Relaxed structures from a DFT study of one NH3 molecule on free-standing monolayer h-BN with a triangular nine-atom hole (six B and three N) whose 9 rim atoms each carry one H

They can include metastable forms, forms that only their symmetry keeps from distorting, and reference structures, such as a clean host or a free molecule. Many lattices were held, and may come from another functional. Learned potentials proposed many of the starting structures, and made any amorphous part.

A sheet (42 B, 12 H and 46 N atoms), relaxed in r2SCAN+rVV10:
100
Lattice="14.9898 8.6544 0 -14.9898 8.6544 0 0 0 14" pbc="T T F"
H -13.219 7.632 5.238
H -11.895 9.823 5.174
N -12.374 7.152 5.514
N -11.096 9.329 5.54
H 0.46 14.137 5.611
B -11.157 7.903 5.668
B 2.55 14.399 5.802
N 1.32 13.667 5.852
N -9.951 7.199 6.03
B -9.958 10.1 5.974
N 3.778 13.699 6.1
N 4.983 2.88 6.201
B -9.964 5.763 6.172
B -8.719 7.932 6.199
N -8.726 9.377 6.193
B 1.249 12.281 6.233
H -2.511 1.968 6.262
N 2.5 11.559 6.328
B 3.758 12.268 6.283
N -2.506 2.961 6.438
B 3.743 3.615 6.379
B 6.23 3.607 6.354
N -8.731 5.05 6.394
N 3.737 5.063 6.391
B 2.489 5.791 6.449
B 4.984 5.781 6.43
N -7.484 7.215 6.398
B -7.494 10.104 6.373
B 2.494 10.121 6.429
N -7.506 11.546 6.412
N 5 11.549 6.433
H -0.021 1.93 6.503
N -0.01 2.94 6.515
B -1.256 3.64 6.497
B 1.237 3.636 6.532
N 6.228 5.05 6.459
N 1.238 5.08 6.485
B -7.484 5.772 6.467
B -0.008 5.804 6.527
N -0.007 7.246 6.529
N 2.488 7.236 6.459
N 4.984 7.224 6.477
B -6.244 7.943 6.497
B 1.241 7.965 6.485
B 3.738 7.951 6.465
N -6.249 9.386 6.488
N 1.24 9.411 6.464
N 3.74 9.394 6.465
B -0.006 10.144 6.515
B 4.992 10.109 6.496
N -0.005 11.597 6.5
B 6.252 12.266 6.495
N 2.489 2.955 6.574
N -6.243 5.051 6.61
N -1.253 5.083 6.566
B -4.998 5.783 6.636
B -2.504 5.794 6.607
B 7.471 5.771 6.608
N -4.998 7.226 6.596
N -2.502 7.239 6.603
B 6.231 7.941 6.58
B -3.752 7.954 6.603
B -1.254 7.967 6.571
N -3.753 9.397 6.6
N -1.252 9.412 6.581
N 6.235 9.384 6.589
B -5.005 10.112 6.574
B -2.507 10.125 6.619
N -5.013 11.551 6.633
B -6.264 12.267 6.576
H 2.497 1.958 6.718
B -6.243 3.607 6.707
B -3.758 3.617 6.655
N 8.717 5.05 6.678
N -3.752 5.066 6.664
N 7.47 7.213 6.682
B 7.482 10.102 6.698
N 7.492 11.546 6.658
N -2.51 11.563 6.704
N 9.994 11.536 6.84
B -3.768 12.274 6.763
B -1.258 12.29 6.763
B 9.954 5.766 6.884
B 8.709 7.931 6.87
N 8.714 9.377 6.87
N -3.788 13.703 6.938
N 9.94 7.199 7.026
B 9.953 10.099 7.066
N -1.323 13.681 7.107
B -2.552 14.418 7.178
B 11.164 7.906 7.337
H -0.463 14.169 7.306
N 12.386 7.169 7.445
H -13.639 7.969 7.531
N 11.096 9.332 7.473
H 13.261 7.667 7.574
H 11.913 9.822 7.802
N 0.513 16.968 7.998
H 0.739 0.586 8.352
H 0.401 16.387 8.826

A sheet (42 B, 12 H and 46 N atoms), relaxed in r2SCAN+rVV10:
100
Lattice="14.9898 8.6544 0 -14.9898 8.6544 0 0 0 14" pbc="T T F"
H -0.398 16.347 5.175
H -0.737 0.548 5.646
N -0.503 16.932 6.002
H -11.91 9.825 6.188
H -13.26 7.669 6.425
H 13.655 7.933 6.479
N -11.093 9.336 6.519
N -12.385 7.173 6.555
B -11.162 7.91 6.659
H 0.464 14.176 6.708
B 2.554 14.423 6.826
B -9.95 10.104 6.924
N 1.325 13.687 6.904
N -9.938 7.204 6.969
N 4.998 2.887 7.147
B -9.951 5.771 7.113
B -8.707 7.936 7.124
N -8.711 9.382 7.122
N 3.79 13.707 7.063
B 1.26 12.295 7.246
B 3.769 12.279 7.239
H -2.495 1.963 7.28
B 3.76 3.622 7.333
B 6.245 3.612 7.282
N -8.715 5.055 7.318
N 3.754 5.071 7.325
N -7.468 7.218 7.313
B -7.48 10.107 7.296
N -7.49 11.551 7.335
N 2.512 11.568 7.302
N -2.487 2.959 7.424
N 1.255 5.088 7.429
N 6.245 5.057 7.377
B -7.469 5.776 7.388
B 2.506 5.799 7.386
B 5 5.788 7.353
N 2.504 7.244 7.394
N 5 7.232 7.395
B -6.229 7.946 7.416
B 1.256 7.972 7.43
B 3.753 7.959 7.393
N -6.233 9.389 7.407
N 1.254 9.417 7.424
N 3.755 9.401 7.399
B 2.508 10.13 7.385
B 5.006 10.117 7.423
N 5.015 11.556 7.366
B 6.266 12.272 7.421
H 0.024 1.935 7.494
N 0.013 2.946 7.482
B -1.234 3.641 7.466
B 1.259 3.645 7.497
N -6.226 5.054 7.537
N -1.235 5.085 7.513
B -2.487 5.796 7.549
B 0.01 5.809 7.471
B 7.487 5.776 7.524
N -4.982 7.229 7.52
N -2.486 7.241 7.541
N 0.009 7.251 7.472
B 6.246 7.948 7.495
B -3.736 7.956 7.535
B -1.239 7.97 7.517
N -3.739 9.399 7.536
N -1.238 9.415 7.541
N 6.251 9.39 7.507
B -4.99 10.113 7.503
B 0.008 10.149 7.492
N 0.007 11.602 7.51
B -6.25 12.27 7.5
N 2.509 2.966 7.552
B -6.228 3.612 7.641
B -3.741 3.62 7.617
N -3.735 5.067 7.607
N 8.733 5.055 7.6
B -4.982 5.786 7.566
N 7.487 7.219 7.595
B -2.493 10.125 7.575
B 7.496 10.108 7.621
N -4.998 11.554 7.565
N 7.508 11.551 7.583
H 2.514 1.973 7.727
N -2.498 11.564 7.678
B -3.756 12.273 7.719
N -4.981 2.885 7.794
B 9.965 5.768 7.826
B 8.721 7.937 7.795
N 8.728 9.382 7.801
B -1.247 12.285 7.776
N -3.777 13.704 7.902
N 9.953 7.204 7.967
B 9.96 10.105 8.021
N -1.32 13.671 8.158
B -2.549 14.403 8.205
B 11.158 7.908 8.332
H -0.46 14.141 8.402
N 12.373 7.156 8.493
N 11.097 9.334 8.458
H 13.217 7.636 8.774
H 11.895 9.829 8.825
